Relaxed structures from a DFT study of the gas-phase abstraction Ni(tmeda)Cl2 + CH3 → Ni(CH3N(CH2)CH2CH2N(CH3)CH3)Cl2 + CH4; tmeda: tetramethylethylenediamine

They can include metastable forms and fragments. Learned potentials proposed many of the starting structures.

A free molecule (6 C, 2 Cl, 15 H, 2 N and 1 Ni atoms, doublet), relaxed in ωB97X-D3(BJ):
26
pbc="F F F"
Ni 1.621 0.176 0.721
C -0.011 0.172 1.966
H 0.436 -0.171 2.904
H -0.239 1.241 1.91
N -0.943 -0.656 1.425
C -0.945 -2.08 1.717
H -0.477 -2.249 2.695
H -0.363 -2.64 0.968
H -1.985 -2.441 1.744
C -1.602 -0.229 0.201
H -1.971 0.797 0.342
H -2.479 -0.872 0.036
C -0.693 -0.322 -1.028
H -1.294 -0.102 -1.931
H -0.304 -1.347 -1.114
N 0.471 0.579 -0.97
C 0.072 1.996 -1.04
H -0.523 2.278 -0.164
H 0.973 2.619 -1.029
H -0.513 2.189 -1.958
C 1.386 0.281 -2.09
H 1.699 -0.769 -2.032
H 0.894 0.477 -3.06
H 2.276 0.92 -2.005
Cl 2.105 -1.966 0.426
Cl 2.409 2.119 1.364
